PbGeTeSO5 (P1)

PbGeTeSO5 was modelled from PbGeTeO6 (P312; itself a constructed crystal) by replacing 16.7% of the O by S in an ordered pattern.

The geometry is from r2SCAN (our DFT code, 500 eV cutoff). Single-point runs followed with the hybrid HSE06 (VASP). Values from PBEsol (our DFT code) follow a separate relaxation.

Computing times, on virtual CPUs of a shared AMD EPYC server
Method | k-points | One run
r2SCAN (our DFT code) | 6×6×5 | 1.8 min on 1 CPU
PBEsol (our DFT code) | 6×6×5 | 87 s on 1 CPU
TPSS (VASP) | 6×6×5 | not given
HSE06 (VASP) | 3×3×3 | not given
One run is the wall time to compute the 9-atom cell from scratch, at fixed geometry with those k-points, plus any analysis of its bands, orbitals and charges, which differs between methods.

Spin-orbit coupling is left out of the properties listed below, though the crystal holds Pb and Te. The formation energy's elemental references include the S8 molecule.

Triclinic, P1 (No. 1), with a = 5.188 Å, b = 5.279 Å, c = 5.734 Å, α = 86.5°, β = 82.4°, γ = 60.9°
S (0.601, 0.010, 0.765)
O (0.327, 0.632, 0.669), (0.971, 0.360, 0.666), (0.023, 0.600, 0.294), (0.618, 0.397, 0.295), (0.417, 0.002, 0.316)
Ge (0.313, 0.345, 0.486)
Te (0.660, 0.656, 0.492)
Pb (0.070, 0.999, 0.018)

Property | r2SCAN | HSE06 | PBEsol
Band gap (eV) | 2.57 | 3.24 | 1.96
Formation energy (eV/atom) | −1.167 | n/a | −1.116
Volume per atom (Å³) | 15.12 | n/a | 15.06
Mean static permittivity | 18.8 | n/a | 19.2
Bulk modulus (GPa) | n/a | n/a | 88
Harmonic-mean electron mass (m_e) | 0.713 | n/a | 0.667

In r2SCAN the gap is indirect; the valence edge is mainly S p, O p and Pb s.

At 0 K, r2SCAN finds no imaginary vibration at the zone centre. Its r2SCAN energy of mixing from PbGeTeO6 and PbGeTeS6 in the P312 structure is +42 meV/atom.